Relaxed crystal structures

MgBe2As2 (P-3m1), relaxed in r2SCAN+rVV10:
{"group": "P-3m1", "cell": {"a": 3.772, "c": 6.399}, "sites": [["Mg", "1a", 0, 0, 0], ["Be", "2d", "1/3", "2/3", 0.3751], ["As", "2d", "1/3", "2/3", 0.7368]]}

Mg3As2 (P-3m1), relaxed in r2SCAN+rVV10:
{"group": "P-3m1", "cell": {"a": 4.25, "c": 6.712}, "sites": [["Mg", "1a", 0, 0, 0], ["Mg", "2d", "1/3", "2/3", 0.3581], ["As", "2d", "1/3", "2/3", 0.7675]]}

CaZn2As2 (P-3m1), relaxed in r2SCAN+rVV10:
{"group": "P-3m1", "cell": {"a": 4.129, "c": 6.955}, "sites": [["Ca", "1a", 0, 0, 0], ["Zn", "2d", "1/3", "2/3", 0.3696], ["As", "2d", "1/3", "2/3", 0.7411]]}

MgZn2As2 (P-3m1), relaxed in r2SCAN+rVV10:
{"group": "P-3m1", "cell": {"a": 4.036, "c": 6.66}, "sites": [["Mg", "1a", 0, 0, 0], ["Zn", "2d", "1/3", "2/3", 0.3739], ["As", "2d", "1/3", "2/3", 0.7613]]}

CaCd2As2 (P-3m1), relaxed in r2SCAN+rVV10:
{"group": "P-3m1", "cell": {"a": 4.388, "c": 7.147}, "sites": [["Ca", "1a", 0, 0, 0], ["Cd", "2d", "1/3", "2/3", 0.3665], ["As", "2d", "1/3", "2/3", 0.7638]]}

GaGeAsSe (P-3m1), relaxed in r2SCAN+rVV10:
{"group": "P-3m1", "cell": {"a": 3.774, "c": 15.866}, "sites": [["Ga", "2c", 0, 0, 0.0764], ["Se", "2d", "1/3", "2/3", 0.1487], ["Ge", "2c", 0, 0, 0.4233], ["As", "2d", "1/3", "2/3", 0.6469]]}

CaIn2AsP (P-3m1), relaxed in r2SCAN+rVV10:
{"group": "P-3m1", "cell": {"a": 4.092, "c": 17.56}, "sites": [["Ca", "1a", 0, 0, 0], ["Ca", "1b", 0, 0, 0.5], ["As", "2d", "1/3", "2/3", 0.1042], ["In", "2d", "1/3", "2/3", 0.8249], ["In", "2d", "1/3", "2/3", 0.6666], ["P", "2d", "1/3", "2/3", 0.3993]]}

SrIn2AsP (P-3m1), relaxed in r2SCAN+rVV10:
{"group": "P-3m1", "cell": {"a": 4.167, "c": 18}, "sites": [["Sr", "1a", 0, 0, 0], ["Sr", "1b", 0, 0, 0.5], ["As", "2d", "1/3", "2/3", 0.1104], ["In", "2d", "1/3", "2/3", 0.8232], ["In", "2d", "1/3", "2/3", 0.6688], ["P", "2d", "1/3", "2/3", 0.393]]}

SrInGaAs2 (P-3m1), relaxed in r2SCAN+rVV10:
{"group": "P-3m1", "cell": {"a": 4.136, "c": 17.637}, "sites": [["Sr", "1a", 0, 0, 0], ["Sr", "1b", 0, 0, 0.5], ["As", "2d", "1/3", "2/3", 0.1133], ["In", "2d", "1/3", "2/3", 0.8186], ["Ga", "2d", "1/3", "2/3", 0.6704], ["As", "2d", "1/3", "2/3", 0.3846]]}

SrInAlAs2 (P-3m1), relaxed in r2SCAN+rVV10:
{"group": "P-3m1", "cell": {"a": 4.123, "c": 17.825}, "sites": [["Sr", "1a", 0, 0, 0], ["Sr", "1b", 0, 0, 0.5], ["As", "2d", "1/3", "2/3", 0.1121], ["In", "2d", "1/3", "2/3", 0.8197], ["Al", "2d", "1/3", "2/3", 0.6704], ["As", "2d", "1/3", "2/3", 0.3845]]}

InGeAsSe (P-3m1), relaxed in r2SCAN+rVV10:
{"group": "P-3m1", "cell": {"a": 3.869, "c": 16.477}, "sites": [["In", "2d", "1/3", "2/3", 0.3209], ["Ge", "2d", "1/3", "2/3", 0.1615], ["As", "2d", "1/3", "2/3", 0.9052], ["Se", "2d", "1/3", "2/3", 0.5974]]}
